Relaxed point defects in Ca2PbTiSi2O10 (P-1)

Each is one defect in a periodic cell, named by the atoms that it adds and removes. Nearby atoms may have rearranged, and its site needn't be the most stable one. Unless it was free, the lattice is the bulk crystal's, which may come from another functional.

One O vacancy (Ca10O49Pb5Si10Ti5), relaxed in r2SCAN:
79
Lattice="-0.1098 7.5717 6.6245 0.7019 -8.4309 6.6126 10.2115 -13.7715 6.6237" pbc="T T T"
Pb 1.127 -1.492 3.39
O 2.885 -2.758 3.806
Ca 1.727 -4.728 4.706
Si 0.111 2.485 4.96
O 5.277 -5.936 5.092
O 1.46 -0.532 5.152
O 0.375 3.96 5.663
O 2.659 -6.746 5.824
O 7.595 -9.298 5.957
O 3.568 -3.962 5.991
Ti 8.253 -11.105 6.614
Ti 4.198 -5.771 6.718
O 0.874 -2.247 7.13
O 8.874 -12.867 7.248
O 4.903 -7.57 7.263
O 4.241 -10.265 7.383
O 5.924 -4.842 7.384
O 1.881 0.439 7.529
O 7.123 -10.946 8.105
Ca 2.989 -1.655 8.128
Si 4.438 -8.828 8.181
Si 2.066 1.893 8.226
O 0.76 5.036 8.177
Si 8.444 -14.077 8.26
O 3.304 -5.512 8.256
Ca 5.294 -12.217 8.426
Ca 1.363 -6.765 8.487
Ca 6.76 -6.817 8.563
O 3.033 -8.455 8.947
O 4.717 -2.982 8.947
O 8.529 -8.395 8.977
O 0.686 2.307 9.016
O 7.066 -13.714 9.066
O 9.653 -14.076 9.368
O 5.543 -8.851 9.399
O 1.563 -3.332 9.353
O 3.222 1.952 9.392
Pb 5.811 -15.316 9.928
Pb 7.373 -10.014 9.91
Pb 3.422 -4.486 10.233
O 7.649 -16.554 10.381
O 5.345 -5.976 10.388
O 9.108 -11.251 10.477
O 1.27 -0.511 10.466
O 2.14 -6.374 10.744
O 10.162 -16.899 10.806
O 6.115 -11.579 10.793
O 7.862 -6.255 10.881
O 3.846 -0.966 10.851
Ca 9.596 -7.854 11.198
Ca 5.711 -2.467 11.181
Ca 4.057 -7.784 11.266
Si 8.765 -16.514 11.597
Ca 7.788 -13.046 11.645
Si 4.742 -11.192 11.601
Si 6.432 -5.896 11.6
Si 2.443 -0.576 11.599
O 10.008 -19.645 11.674
O 7.622 -8.977 11.661
O 8.934 -15.053 12.293
O 6.511 -4.418 12.31
O 4.943 -9.774 12.393
O 2.021 -1.902 12.482
O 5.946 -7.061 12.64
O 9.853 -12.413 12.664
Ti 10.495 -14.196 13.243
Ti 6.614 -8.826 13.238
Ti 2.44 -3.566 13.373
O 7.281 -10.646 13.802
O 3.217 -5.322 13.804
O 10.497 -18.645 14.107
O 8.157 -7.958 14.137
Si 10.642 -17.173 14.816
O 9.424 -14.098 14.785
Si 6.768 -11.849 14.794
O 5.504 -8.694 14.755
Ca 9.054 -9.932 15.189
O 7.906 -11.864 16.003
Pb 9.71 -13.096 16.539
